Relaxed structures from a DFT study of Ga on W's site in free-standing monolayer 2H-WS2

They can include metastable forms and reference structures, such as a clean host or a free molecule. Learned potentials proposed many of the starting structures, and made any amorphous part.

A slab (GaS72W35, charge +2, net moment 1 μB), relaxed in r2SCAN+rVV10:
108
Lattice="19.0199 0 0 -9.5099 16.4717 0 0 0 19" pbc="T T F"
S 3.183 1.838 7.939
S 6.353 1.835 7.931
S 9.51 1.833 7.931
S 12.677 1.833 7.934
S 0.001 1.9 7.946
S -1.591 4.623 7.92
S 1.599 4.616 7.923
S 4.766 4.584 7.931
S 7.931 4.578 7.932
S 11.094 4.575 7.936
S 14.258 4.568 7.934
S -3.178 7.323 7.936
S -0.002 7.334 7.934
S 3.173 7.328 7.931
S 6.343 7.319 7.93
S 9.51 7.319 7.936
S 12.676 7.317 7.929
S -4.756 10.056 7.936
S -1.588 10.063 7.93
S 1.575 10.061 7.931
S 4.742 10.05 7.934
S 7.926 10.061 7.933
S 11.086 10.063 7.933
S -6.3 12.781 7.918
S -3.159 12.802 7.933
S -0.009 12.805 7.931
S 3.14 12.794 7.934
S 6.277 12.762 7.916
S -7.863 15.521 7.944
S -4.712 15.548 7.921
S 4.682 15.527 7.917
S -1.577 15.555 7.93
S 1.566 15.553 7.935
S 15.875 1.805 7.958
S 9.5 12.845 7.956
S 7.814 15.492 7.951
Ga 0.005 0.001 9.476
W 6.359 0.001 9.497
W 9.504 0.005 9.499
W 12.656 0.001 9.5
W 7.932 2.749 9.498
W 11.092 2.741 9.5
W 14.267 2.738 9.501
W -1.584 2.842 9.5
W 1.622 2.817 9.496
W 4.771 2.754 9.497
W 0.002 5.507 9.498
W 3.18 5.506 9.498
W 6.347 5.494 9.498
W 9.51 5.49 9.499
W 12.68 5.493 9.5
W 15.839 5.49 9.5
W -1.59 8.242 9.499
W 1.585 8.238 9.499
W 4.756 8.227 9.499
W 7.921 8.235 9.499
W 11.098 8.233 9.499
W 14.255 8.229 9.499
W -3.167 10.973 9.498
W -0.007 10.977 9.499
W 3.154 10.968 9.499
W 6.329 10.959 9.499
W 9.505 10.985 9.499
W 12.675 10.971 9.498
W -7.84 13.677 9.497
W -4.74 13.719 9.497
W -1.582 13.724 9.498
W 1.566 13.718 9.5
W 4.722 13.707 9.5
W 7.811 13.653 9.501
W 6.221 16.41 9.501
W -6.258 16.468 9.495
S 15.876 1.805 11.044
S 0.002 1.892 11.04
S 9.503 12.846 11.042
S -7.87 15.527 11.038
S 7.817 15.493 11.042
S 3.182 1.836 11.053
S 6.352 1.834 11.064
S 9.509 1.833 11.067
S 12.676 1.833 11.067
S -1.589 4.623 11.078
S 1.599 4.614 11.072
S 4.765 4.583 11.064
S 7.93 4.578 11.065
S 11.094 4.575 11.063
S 14.259 4.569 11.066
S -3.178 7.324 11.062
S -0.002 7.334 11.064
S 3.173 7.327 11.066
S 6.343 7.318 11.067
S 9.509 7.32 11.062
S 12.676 7.318 11.069
S 4.742 10.049 11.064
S -4.756 10.057 11.062
S -1.589 10.064 11.067
S 1.575 10.06 11.067
S 7.926 10.06 11.065
S 11.086 10.064 11.065
S -6.301 12.783 11.076
S -3.16 12.802 11.063
S -0.01 12.805 11.067
S 3.14 12.793 11.066
S 6.277 12.761 11.083
S -4.714 15.548 11.071
S 4.681 15.526 11.084
S -1.578 15.555 11.066
S 1.564 15.553 11.065

A slab (GaS72W35, charge +2, net moment 1 μB), relaxed in r2SCAN+rVV10:
108
Lattice="19.0199 0 0 -9.5099 16.4717 0 0 0 19" pbc="T T F"
S -0.009 2.051 7.797
S -7.734 15.435 7.787
S 3.216 1.858 7.904
S 1.613 4.666 7.929
S -4.66 15.535 7.926
S 6.381 1.84 7.968
S 9.53 1.835 8.006
S 12.686 1.829 8.032
S 4.784 4.605 7.968
S 7.946 4.586 7.999
S 11.102 4.576 8.021
S 14.254 4.562 8.019
S -1.611 4.652 7.959
S -3.181 7.332 8.008
S 3.185 7.35 7.99
S 6.354 7.333 8.005
S 9.515 7.324 8.02
S 12.677 7.317 8.014
S 0 7.355 7.987
S -4.75 10.049 8.007
S -1.58 10.068 8
S 1.587 10.075 8.008
S 4.753 10.066 8.025
S 7.926 10.069 8.029
S 11.079 10.061 8.016
S -6.284 12.748 7.954
S -3.138 12.793 7.986
S 0.01 12.808 8.008
S 3.161 12.805 8.035
S -1.551 15.554 7.99
S 1.585 15.554 8.026
S 15.859 1.779 8.06
S 6.3 12.791 8.052
S 9.469 12.841 8.054
S 4.719 15.532 8.054
S 7.837 15.504 8.098
Ga 0.186 0.101 9.002
W 1.629 2.825 9.445
W -6.249 16.469 9.439
W 6.364 0.004 9.533
W -1.585 2.85 9.516
W 4.774 2.755 9.509
W 0.007 5.511 9.528
W 3.186 5.508 9.534
W -7.835 13.671 9.506
W -4.734 13.722 9.524
W 9.509 0.007 9.575
W 12.657 0.004 9.606
W 11.097 2.745 9.587
W 14.27 2.74 9.598
W 7.938 2.751 9.558
W 6.352 5.497 9.558
W 9.515 5.492 9.579
W 12.683 5.494 9.586
W 15.841 5.498 9.567
W -1.585 8.244 9.566
W 1.59 8.242 9.562
W 4.761 8.23 9.574
W 7.927 8.236 9.586
W 11.101 8.235 9.584
W 14.26 8.232 9.578
W -3.162 10.976 9.565
W -0.002 10.979 9.574
W 3.159 10.971 9.59
W 6.333 10.958 9.604
W 9.508 10.986 9.595
W 12.682 10.97 9.565
W -1.577 13.727 9.561
W 1.571 13.721 9.591
W 4.722 13.706 9.625
W 7.819 13.667 9.677
W 6.239 16.408 9.68
S -0.005 1.778 10.895
S -7.983 15.582 10.882
S 3.157 1.821 11.019
S 6.334 1.836 11.099
S 9.501 1.836 11.142
S 15.899 1.839 11.144
S -1.566 4.611 11.114
S 1.597 4.574 11.078
S 4.758 4.566 11.099
S 7.924 4.574 11.132
S 11.095 4.579 11.149
S -3.167 7.325 11.136
S 0.006 7.32 11.117
S 3.171 7.311 11.125
S 6.342 7.309 11.141
S 9.514 7.318 11.148
S -4.75 10.067 11.135
S -1.587 10.065 11.137
S 1.573 10.053 11.144
S 11.102 10.068 11.148
S -6.302 12.811 11.109
S -3.169 12.816 11.115
S -0.018 12.806 11.143
S 9.545 12.848 11.139
S -4.753 15.566 11.074
S -1.594 15.561 11.125
S 12.675 1.841 11.165
S 14.271 4.58 11.15
S 12.683 7.322 11.152
S 4.739 10.038 11.156
S 7.933 10.055 11.162
S 6.265 12.736 11.212
S 3.129 12.786 11.17
S 4.654 15.527 11.213
S 7.77 15.464 11.209
S 1.553 15.555 11.157

A slab (GaS72W35, charge +2, net moment 1 μB), relaxed in r2SCAN+rVV10:
108
Lattice="19.0199 0 0 -9.5099 16.4717 0 0 0 19" pbc="T T F"
S 9.509 1.826 7.848
S -0.003 2.009 7.792
S 4.767 4.573 7.836
S 14.251 4.573 7.838
S -1.613 4.677 7.789
S 1.61 4.677 7.788
S -3.186 7.348 7.845
S 3.185 7.348 7.844
S -0.001 7.368 7.831
S 3.153 1.782 7.857
S 6.341 1.822 7.851
S 12.678 1.822 7.853
S 15.865 1.781 7.862
S 7.928 4.573 7.852
S 11.09 4.572 7.853
S 6.35 7.324 7.859
S 9.509 7.321 7.869
S 12.669 7.324 7.859
S -4.764 10.069 7.876
S -1.59 10.082 7.857
S 1.59 10.083 7.857
S 4.763 10.07 7.876
S 7.933 10.068 7.902
S 11.085 10.067 7.902
S -6.347 12.801 7.923
S -3.174 12.806 7.884
S 0 12.813 7.863
S 3.174 12.807 7.885
S 6.348 12.804 7.926
S -4.733 15.522 7.887
S 4.737 15.522 7.891
S -1.583 15.55 7.865
S 1.583 15.551 7.866
S 9.508 12.826 7.982
S -7.966 15.584 8.105
S 7.976 15.593 8.119
W -1.584 2.866 9.323
W 1.58 2.864 9.321
W 6.351 0.003 9.433
W 9.509 0.005 9.423
W 12.669 0.003 9.435
W 4.748 2.743 9.403
W 7.927 2.739 9.415
W 11.091 2.739 9.416
W 14.27 2.743 9.406
W -0.001 5.528 9.376
W 3.185 5.507 9.395
W 6.339 5.488 9.414
W 9.509 5.484 9.421
W 12.679 5.488 9.415
W 15.833 5.507 9.397
W -1.588 8.25 9.41
W 1.587 8.249 9.41
W 4.761 8.232 9.426
W 7.924 8.221 9.443
W 11.095 8.221 9.443
W 14.257 8.232 9.426
W -3.167 10.973 9.439
W 0 10.983 9.427
W 3.166 10.973 9.439
W -1.577 13.721 9.435
W 1.576 13.721 9.436
W 6.332 10.958 9.467
W 9.509 10.959 9.492
W 12.687 10.957 9.466
W -4.741 13.709 9.473
W 4.741 13.709 9.476
W -6.249 16.419 9.485
W 6.247 16.421 9.495
W -7.877 13.647 9.556
W 7.877 13.648 9.561
Ga 9.506 16.26 9.995
S 3.121 1.847 10.941
S 15.896 1.85 10.947
S -0.002 1.931 10.903
S -1.583 4.62 10.948
S 1.581 4.618 10.946
S 6.334 1.845 10.982
S 9.508 1.834 10.986
S 12.683 1.845 10.984
S 4.751 4.57 10.969
S 7.922 4.568 10.98
S 11.095 4.568 10.98
S 14.267 4.572 10.971
S -3.169 7.322 10.976
S -0.001 7.33 10.966
S 3.168 7.321 10.975
S 6.334 7.3 10.995
S 9.509 7.296 11.001
S 12.684 7.301 10.995
S -4.737 10.038 11.011
S 4.736 10.037 11.011
S 7.913 10.025 11.033
S 11.106 10.025 11.033
S -1.578 10.058 10.993
S 1.577 10.058 10.993
S -3.14 12.793 11.013
S -0.001 12.805 11
S 3.138 12.792 11.015
S -4.676 15.539 11.041
S 4.672 15.539 11.046
S -1.57 15.56 10.993
S 1.568 15.56 10.994
S -6.276 12.74 11.071
S 6.275 12.739 11.074
S 9.511 12.757 11.097
S -7.73 15.452 11.203
S 7.726 15.452 11.212

A slab (GaS72W35, net moment 3 μB), relaxed in r2SCAN+rVV10:
108
Lattice="19.0199 0 0 -9.5099 16.4717 0 0 0 19" pbc="T T F"
S 6.343 1.83 7.936
S 9.509 1.83 7.935
S 12.674 1.83 7.937
S -1.594 4.622 7.923
S 1.59 4.621 7.923
S 4.757 4.577 7.936
S 7.925 4.574 7.936
S 11.093 4.574 7.936
S 14.26 4.577 7.937
S -3.175 7.33 7.934
S -0.002 7.337 7.936
S 3.171 7.33 7.934
S 6.34 7.318 7.934
S 9.508 7.318 7.936
S 12.677 7.318 7.934
S -4.749 10.057 7.933
S -1.584 10.066 7.932
S 1.58 10.066 7.933
S 4.745 10.056 7.934
S 7.922 10.06 7.936
S 11.094 10.06 7.935
S -6.304 12.78 7.922
S -3.156 12.801 7.935
S -0.002 12.806 7.933
S 3.152 12.801 7.936
S 6.3 12.779 7.923
S -4.711 15.538 7.922
S 4.708 15.537 7.923
S -1.576 15.552 7.934
S 1.572 15.552 7.935
S 3.161 1.826 7.953
S 15.856 1.824 7.955
S -0.002 1.895 7.961
S 9.507 12.817 7.952
S -7.868 15.521 7.959
S 7.863 15.521 7.96
W 9.508 0 9.499
Ga 19.016 -0.001 9.506
W 4.759 2.747 9.5
W 7.926 2.744 9.499
W 11.09 2.744 9.499
W 14.257 2.747 9.5
W -1.605 2.833 9.503
W 1.602 2.832 9.502
W -3.177 5.507 9.5
W -0.002 5.513 9.5
W 3.173 5.506 9.499
W 6.34 5.491 9.498
W 9.508 5.489 9.498
W 12.677 5.492 9.499
W -1.589 8.244 9.499
W 1.585 8.244 9.499
W 4.754 8.233 9.499
W 7.922 8.232 9.498
W 11.095 8.232 9.498
W 14.262 8.234 9.498
W -6.329 10.967 9.498
W -3.165 10.973 9.498
W -0.002 10.98 9.499
W 3.161 10.973 9.499
W 6.325 10.966 9.499
W 9.508 10.972 9.499
W -7.86 13.664 9.499
W -4.737 13.713 9.499
W -1.578 13.722 9.499
W 1.574 13.721 9.499
W 4.732 13.713 9.5
W 7.856 13.664 9.501
W -6.256 16.443 9.5
W 6.252 16.442 9.502
W -3.154 16.465 9.499
W 3.15 16.466 9.5
S 3.163 1.825 11.048
S 15.855 1.825 11.048
S -0.002 1.901 11.047
S 9.508 12.816 11.047
S -7.866 15.52 11.043
S 7.863 15.52 11.046
S 6.343 1.83 11.062
S 9.508 1.83 11.063
S 12.673 1.83 11.063
S -1.594 4.624 11.078
S 1.591 4.623 11.078
S 4.758 4.578 11.062
S 7.925 4.575 11.061
S 11.092 4.575 11.061
S 14.259 4.578 11.063
S -3.175 7.331 11.064
S -0.002 7.338 11.063
S 3.172 7.33 11.064
S 6.34 7.318 11.063
S 9.508 7.318 11.061
S 12.677 7.319 11.063
S -4.749 10.057 11.063
S -1.584 10.066 11.065
S 1.58 10.066 11.065
S 4.745 10.056 11.064
S 7.922 10.059 11.062
S 11.094 10.059 11.062
S -6.304 12.779 11.077
S -3.156 12.801 11.062
S -0.002 12.806 11.065
S 3.151 12.8 11.063
S 6.299 12.778 11.077
S -4.711 15.537 11.077
S 4.706 15.537 11.078
S -1.576 15.552 11.064
S 1.572 15.552 11.064

A slab (GaS72W35, net moment 1 μB), relaxed in r2SCAN+rVV10:
108
Lattice="19.0199 0 0 -9.5099 16.4717 0 0 0 19" pbc="T T F"
S 6.346 1.831 7.937
S 9.511 1.831 7.935
S 12.675 1.831 7.936
S -1.591 4.62 7.924
S 1.593 4.623 7.923
S 4.759 4.578 7.936
S 7.927 4.575 7.936
S 11.094 4.575 7.936
S 14.262 4.578 7.936
S -3.172 7.33 7.934
S 0.001 7.338 7.935
S 3.174 7.33 7.934
S 6.342 7.319 7.935
S 9.511 7.318 7.936
S 12.679 7.319 7.934
S -4.747 10.057 7.934
S -1.581 10.067 7.933
S 1.583 10.067 7.933
S 4.748 10.057 7.934
S 7.924 10.06 7.935
S 11.096 10.06 7.936
S -6.301 12.78 7.923
S -3.153 12.801 7.935
S 0.001 12.807 7.933
S 3.155 12.801 7.935
S 6.302 12.779 7.923
S -4.708 15.538 7.923
S 4.712 15.539 7.924
S -1.573 15.553 7.935
S 1.575 15.553 7.934
S 3.165 1.826 7.953
S 15.856 1.827 7.952
S 0.002 1.897 7.959
S 9.511 12.817 7.952
S -7.86 15.519 7.955
S 7.866 15.521 7.957
W 9.511 0 9.499
W 4.761 2.748 9.5
W 7.929 2.744 9.499
W 11.093 2.745 9.499
W 14.259 2.748 9.499
W -1.606 2.828 9.501
W 1.604 2.832 9.501
W -3.175 5.507 9.5
W 0.001 5.513 9.5
W 3.176 5.507 9.499
W 6.342 5.492 9.499
W 9.511 5.49 9.499
W 12.679 5.492 9.499
W -4.756 8.234 9.499
W -1.586 8.244 9.499
W 1.587 8.244 9.499
W 4.756 8.234 9.499
W 7.924 8.232 9.499
W 11.097 8.232 9.499
W -6.327 10.968 9.499
W -3.162 10.974 9.499
W 0.001 10.98 9.499
W 3.163 10.974 9.499
W 6.328 10.966 9.499
W 9.51 10.973 9.499
W -7.859 13.664 9.499
W -4.733 13.714 9.499
W -1.575 13.722 9.499
W 1.577 13.722 9.499
W 4.735 13.713 9.499
W 7.859 13.667 9.5
W -6.253 16.444 9.5
W 6.257 16.447 9.5
Ga -9.505 16.468 9.499
W -3.151 16.466 9.5
W 3.153 16.467 9.499
S 3.165 1.825 11.048
S 15.855 1.827 11.049
S 0.002 1.899 11.044
S 9.511 12.817 11.047
S -7.86 15.519 11.043
S 7.867 15.521 11.043
S 6.346 1.831 11.063
S 9.511 1.831 11.063
S 12.675 1.831 11.063
S -1.592 4.622 11.076
S 1.594 4.624 11.077
S 4.76 4.579 11.063
S 7.927 4.575 11.061
S 11.094 4.576 11.061
S 14.261 4.579 11.063
S -3.173 7.331 11.064
S 0.001 7.338 11.063
S 3.174 7.331 11.064
S 6.342 7.319 11.063
S 9.511 7.318 11.061
S 12.679 7.319 11.063
S -4.747 10.057 11.064
S -1.581 10.067 11.065
S 1.583 10.067 11.065
S 4.748 10.057 11.064
S 7.924 10.06 11.062
S 11.096 10.06 11.062
S -6.301 12.78 11.076
S -3.153 12.801 11.063
S 0.001 12.807 11.065
S 3.155 12.801 11.063
S 6.302 12.779 11.076
S -4.708 15.538 11.077
S 4.711 15.538 11.075
S -1.573 15.553 11.064
S 1.575 15.553 11.064

A slab (GaS72W35, charge +1, net moment 2 μB), relaxed in r2SCAN+rVV10:
108
Lattice="19.0199 0 0 -9.5099 16.4717 0 0 0 19" pbc="T T F"
S 3.177 1.836 7.947
S 6.351 1.834 7.936
S 9.515 1.831 7.933
S 12.689 1.831 7.935
S -1.584 4.639 7.919
S 1.604 4.633 7.922
S 4.766 4.583 7.935
S 7.933 4.574 7.936
S 11.101 4.571 7.938
S 14.269 4.567 7.935
S -3.173 7.331 7.937
S 0.002 7.345 7.935
S 3.177 7.335 7.933
S 6.346 7.317 7.935
S 9.514 7.313 7.936
S 12.682 7.315 7.933
S -4.752 10.06 7.935
S -1.586 10.071 7.933
S 1.58 10.068 7.934
S 4.745 10.052 7.933
S 7.923 10.051 7.935
S 11.097 10.054 7.936
S -6.316 12.788 7.925
S -3.163 12.807 7.937
S -0.005 12.809 7.933
S 3.149 12.796 7.934
S 6.298 12.765 7.921
S 9.508 12.802 7.946
S -7.891 15.536 7.95
S -4.723 15.547 7.925
S 4.698 15.524 7.918
S -1.579 15.556 7.935
S 1.574 15.554 7.937
S 15.896 1.804 7.964
S 0.01 1.929 7.955
S 7.842 15.497 7.951
Ga 0.001 -0.002 9.486
W 6.352 -0.001 9.5
W 9.508 0.004 9.5
W 12.67 -0.002 9.5
W 7.936 2.745 9.5
W 11.101 2.738 9.5
W 14.278 2.737 9.5
W 1.624 2.841 9.501
W 4.768 2.754 9.5
W -1.568 2.864 9.502
W -3.174 5.499 9.5
W 0.006 5.521 9.5
W 3.184 5.515 9.5
W 6.349 5.491 9.5
W 9.516 5.487 9.5
W 12.689 5.489 9.5
W -1.585 8.249 9.5
W 1.589 8.246 9.5
W 4.759 8.233 9.5
W 7.928 8.227 9.5
W 11.1 8.226 9.5
W 14.261 8.235 9.5
W -6.334 10.97 9.5
W -3.168 10.977 9.5
W -0.004 10.983 9.5
W 3.163 10.972 9.5
W 6.326 10.956 9.5
W 9.508 10.964 9.499
W 7.861 13.644 9.498
W -7.882 13.669 9.498
W -4.746 13.721 9.499
W -1.581 13.726 9.5
W 1.573 13.719 9.5
W 4.731 13.705 9.499
W 6.245 16.397 9.499
W -6.27 16.463 9.498
S 15.895 1.803 11.037
S 0.009 1.928 11.044
S -7.897 15.54 11.04
S 7.847 15.5 11.04
S 3.176 1.835 11.052
S 6.351 1.833 11.064
S 9.515 1.831 11.067
S 12.689 1.83 11.065
S -1.585 4.641 11.082
S 1.604 4.633 11.078
S 4.766 4.583 11.066
S 7.933 4.574 11.065
S 11.102 4.571 11.062
S 14.269 4.567 11.065
S -3.173 7.331 11.063
S 0.002 7.345 11.065
S 3.177 7.335 11.068
S 6.346 7.317 11.066
S 9.515 7.314 11.064
S 12.682 7.315 11.067
S -4.752 10.06 11.065
S -1.586 10.071 11.067
S 1.58 10.069 11.066
S 4.746 10.053 11.067
S 7.924 10.052 11.065
S 11.097 10.055 11.064
S -6.317 12.789 11.073
S -3.163 12.807 11.063
S -0.006 12.809 11.067
S 3.15 12.797 11.065
S 6.299 12.766 11.077
S 9.508 12.803 11.051
S -4.724 15.547 11.073
S 4.699 15.524 11.081
S -1.579 15.556 11.065
S 1.574 15.554 11.063

A slab (GaS72W35, charge +1), relaxed in r2SCAN+rVV10:
108
Lattice="19.0199 0 0 -9.5099 16.4717 0 0 0 19" pbc="T T F"
S -0.041 2.073 7.742
S -7.733 15.398 7.743
S 3.235 1.867 7.849
S 6.385 1.839 7.942
S 4.785 4.609 7.941
S -1.616 4.662 7.942
S 1.609 4.651 7.908
S -6.28 12.74 7.941
S -4.676 15.539 7.908
S 9.532 1.835 7.99
S 12.691 1.828 8.023
S 7.948 4.588 7.979
S 11.103 4.576 8.008
S 14.256 4.561 8.006
S -3.182 7.334 7.993
S 6.355 7.337 7.99
S 9.515 7.327 8.008
S 12.677 7.319 8.005
S 0.001 7.359 7.965
S 3.184 7.35 7.967
S -4.749 10.049 7.993
S -1.579 10.069 7.984
S 1.59 10.077 7.992
S 4.755 10.07 8.012
S 7.929 10.077 8.024
S 11.078 10.065 8.007
S -3.136 12.792 7.965
S 0.013 12.809 7.992
S 3.166 12.809 8.027
S -1.552 15.553 7.967
S 1.59 15.554 8.012
S 15.858 1.762 8.061
S 6.308 12.804 8.058
S 9.456 12.853 8.063
S 4.734 15.532 8.058
S 7.877 15.527 8.147
Ga 0.294 0.168 8.964
W 3.226 0.032 9.398
W 1.64 2.776 9.398
W 6.361 0.002 9.506
W 4.773 2.755 9.476
W 7.936 2.752 9.536
W -1.574 2.851 9.493
W 0.005 5.517 9.503
W 3.183 5.506 9.506
W 6.352 5.495 9.536
W -1.582 8.245 9.548
W 1.59 8.24 9.541
W -3.16 10.978 9.548
W -7.825 13.682 9.494
W -4.729 13.717 9.503
W -1.578 13.728 9.541
W 9.507 0.005 9.556
W 12.657 0.001 9.597
W 11.098 2.745 9.572
W 14.273 2.743 9.589
W 9.515 5.493 9.563
W 12.684 5.493 9.573
W 15.84 5.502 9.553
W 4.758 8.229 9.556
W 7.927 8.238 9.573
W 11.099 8.237 9.573
W 14.263 8.234 9.564
W -0.001 10.98 9.557
W 3.16 10.971 9.577
W 6.33 10.959 9.597
W 9.512 10.988 9.589
W 12.686 10.966 9.553
W 1.571 13.722 9.577
W 4.72 13.705 9.625
W 7.817 13.675 9.696
W 6.243 16.405 9.695
S -0.024 1.769 10.858
S -7.988 15.564 10.859
S 3.161 1.824 10.995
S 1.596 4.544 11.032
S -4.776 15.581 11.032
S 6.328 1.834 11.069
S 9.496 1.836 11.121
S 15.902 1.843 11.138
S -1.563 4.616 11.092
S 4.752 4.562 11.069
S 7.92 4.572 11.111
S 11.093 4.579 11.133
S 14.273 4.583 11.138
S -3.163 7.328 11.12
S 0.01 7.317 11.097
S 3.167 7.301 11.102
S 6.338 7.305 11.121
S 9.512 7.317 11.133
S 12.684 7.323 11.137
S 1.572 10.049 11.125
S 4.735 10.032 11.142
S -4.745 10.068 11.12
S -1.585 10.065 11.119
S 11.106 10.068 11.138
S -6.292 12.809 11.093
S -3.167 12.82 11.097
S -0.02 12.808 11.125
S 9.547 12.851 11.137
S -1.602 15.563 11.102
S 1.547 15.556 11.142
S 12.675 1.843 11.151
S 7.934 10.054 11.151
S 6.256 12.728 11.214
S 3.122 12.783 11.16
S 4.643 15.526 11.213
S 7.735 15.446 11.258

A slab (GaS72W35, charge +1, net moment 2 μB), relaxed in HSE06:
108
Lattice="18.9535 0 0 -9.4768 16.4142 0 0 0 19" pbc="T T F"
S 6.329 1.828 7.94
S 9.482 1.825 7.938
S 12.644 1.825 7.94
S -1.58 4.628 7.921
S 1.598 4.621 7.925
S 4.75 4.569 7.939
S 7.905 4.559 7.94
S 11.062 4.556 7.942
S 14.219 4.551 7.94
S -3.163 7.307 7.941
S 0.002 7.322 7.938
S 3.165 7.311 7.936
S 6.323 7.292 7.939
S 9.481 7.288 7.94
S 12.637 7.29 7.938
S -4.736 10.026 7.939
S -1.582 10.037 7.937
S 1.573 10.035 7.937
S 4.728 10.017 7.937
S 7.895 10.016 7.939
S 11.058 10.019 7.94
S -6.293 12.743 7.929
S 6.273 12.719 7.926
S -3.153 12.763 7.941
S -0.006 12.765 7.937
S 3.136 12.751 7.939
S -4.706 15.493 7.928
S -1.574 15.503 7.939
S 1.567 15.5 7.941
S 4.678 15.468 7.922
S 3.167 1.83 7.952
S 15.841 1.797 7.971
S 0.009 1.932 7.958
S 9.475 12.756 7.953
S 7.807 15.439 7.957
S -7.861 15.481 7.954
W 6.33 -0.001 9.499
W 9.474 0.004 9.5
W 4.753 2.746 9.499
W 7.908 2.736 9.499
W 11.062 2.73 9.5
W 14.226 2.73 9.5
W 1.62 2.837 9.499
W -1.561 2.862 9.501
W -3.163 5.482 9.5
W 0.005 5.505 9.499
W 3.173 5.498 9.499
W 6.326 5.473 9.499
W 9.482 5.468 9.5
W 12.644 5.47 9.5
W -1.581 8.222 9.499
W 1.583 8.219 9.499
W 4.741 8.205 9.499
W 7.9 8.199 9.5
W 11.061 8.198 9.5
W 14.21 8.208 9.5
W -6.311 10.933 9.5
W -3.158 10.94 9.499
W -0.005 10.946 9.499
W 3.15 10.933 9.5
W 6.302 10.917 9.5
W 9.475 10.925 9.5
W -7.852 13.621 9.499
W 7.829 13.593 9.5
W -4.731 13.674 9.499
W -1.576 13.679 9.499
W 1.566 13.672 9.5
W 4.711 13.657 9.5
W 6.218 16.335 9.501
Ga -9.473 16.412 9.488
W -6.245 16.404 9.498
W 3.147 16.412 9.5
S 3.166 1.83 11.045
S 15.841 1.797 11.03
S 0.009 1.931 11.039
S 9.476 12.757 11.046
S 7.809 15.441 11.039
S -7.868 15.485 11.037
S 6.328 1.828 11.059
S 9.482 1.825 11.061
S 12.644 1.825 11.06
S -1.58 4.629 11.079
S 1.598 4.621 11.073
S 4.75 4.569 11.06
S 7.905 4.559 11.059
S 11.062 4.556 11.057
S 14.219 4.552 11.06
S -3.163 7.307 11.058
S 0.002 7.322 11.06
S 3.165 7.311 11.062
S 6.323 7.292 11.06
S 9.481 7.288 11.059
S 12.637 7.29 11.062
S -4.736 10.026 11.06
S -1.582 10.037 11.062
S 1.573 10.034 11.062
S 4.728 10.017 11.063
S 7.895 10.016 11.06
S 11.058 10.019 11.059
S -6.294 12.744 11.07
S 6.274 12.719 11.074
S -3.153 12.763 11.058
S -0.007 12.765 11.062
S 3.136 12.751 11.061
S -4.707 15.493 11.07
S -1.574 15.502 11.06
S 1.567 15.5 11.058
S 4.678 15.468 11.079

A slab (GaS72W35, charge +1), relaxed in HSE06:
108
Lattice="18.9535 0 0 -9.4768 16.4142 0 0 0 19" pbc="T T F"
S -7.697 15.344 7.75
S -0.037 2.075 7.751
S 3.232 1.865 7.858
S 1.605 4.636 7.918
S -6.258 12.696 7.95
S -4.659 15.486 7.918
S 6.365 1.833 7.954
S 9.499 1.828 8.001
S 12.646 1.82 8.034
S 14.206 4.544 8.017
S -1.61 4.645 7.95
S 4.77 4.595 7.954
S 7.921 4.572 7.991
S 11.065 4.559 8.019
S -3.171 7.307 8.003
S 0.001 7.332 7.976
S 3.171 7.324 7.978
S 6.333 7.312 8.001
S 9.481 7.302 8.018
S 12.632 7.292 8.015
S -4.734 10.013 8.003
S -1.575 10.033 7.995
S 1.582 10.041 8.003
S 4.736 10.033 8.022
S 7.9 10.041 8.034
S 11.038 10.03 8.016
S -3.126 12.748 7.976
S 0.01 12.763 8.003
S 3.15 12.761 8.036
S -1.548 15.498 7.979
S 1.58 15.499 8.023
S 15.805 1.754 8.073
S 6.279 12.754 8.064
S 9.422 12.81 8.072
S 4.708 15.474 8.065
S 7.825 15.46 8.143
Ga 0.283 0.162 8.955
W 3.216 0.038 9.403
W 1.642 2.765 9.403
W 6.338 0.001 9.513
W 4.759 2.747 9.483
W 7.909 2.743 9.543
W -1.563 2.845 9.5
W 0.004 5.495 9.509
W 3.171 5.488 9.513
W 6.331 5.477 9.543
W 1.584 8.21 9.548
W -7.794 13.637 9.5
W -4.715 13.669 9.509
W -1.574 13.68 9.548
W 9.472 0.004 9.563
W 12.61 -0.001 9.603
W 11.06 2.735 9.579
W 14.221 2.733 9.595
W 9.482 5.474 9.57
W 12.64 5.473 9.579
W 15.785 5.482 9.558
W -1.577 8.215 9.554
W 4.74 8.2 9.563
W 7.899 8.209 9.579
W 11.06 8.209 9.579
W 14.213 8.205 9.57
W -3.151 10.94 9.554
W -0.003 10.94 9.563
W 3.146 10.93 9.583
W 6.305 10.92 9.602
W 9.478 10.948 9.594
W 12.64 10.929 9.558
W 1.563 13.673 9.583
W 4.698 13.654 9.629
W 7.781 13.623 9.696
W 6.213 16.341 9.696
S -0.021 1.762 10.857
S -7.962 15.514 10.857
S 3.154 1.82 10.997
S 1.591 4.526 11.034
S -4.761 15.528 11.034
S 6.307 1.828 11.072
S 9.464 1.829 11.123
S 15.85 1.834 11.135
S 4.737 4.548 11.072
S -1.557 4.6 11.096
S 7.893 4.557 11.114
S 11.055 4.563 11.135
S 14.224 4.566 11.139
S -3.153 7.301 11.121
S 0.009 7.29 11.099
S 3.155 7.275 11.105
S 6.316 7.281 11.123
S 9.479 7.292 11.135
S 12.64 7.297 11.138
S -4.73 10.033 11.121
S -1.582 10.029 11.12
S 1.564 10.013 11.127
S 4.716 9.996 11.143
S 11.066 10.034 11.139
S -6.271 12.765 11.095
S -3.159 12.776 11.099
S -0.023 12.761 11.127
S 9.514 12.808 11.134
S -1.598 15.508 11.105
S 1.539 15.5 11.144
S 12.631 1.836 11.153
S 7.905 10.02 11.152
S 3.107 12.736 11.161
S 6.229 12.682 11.213
S 4.622 15.467 11.213
S 7.701 15.388 11.25
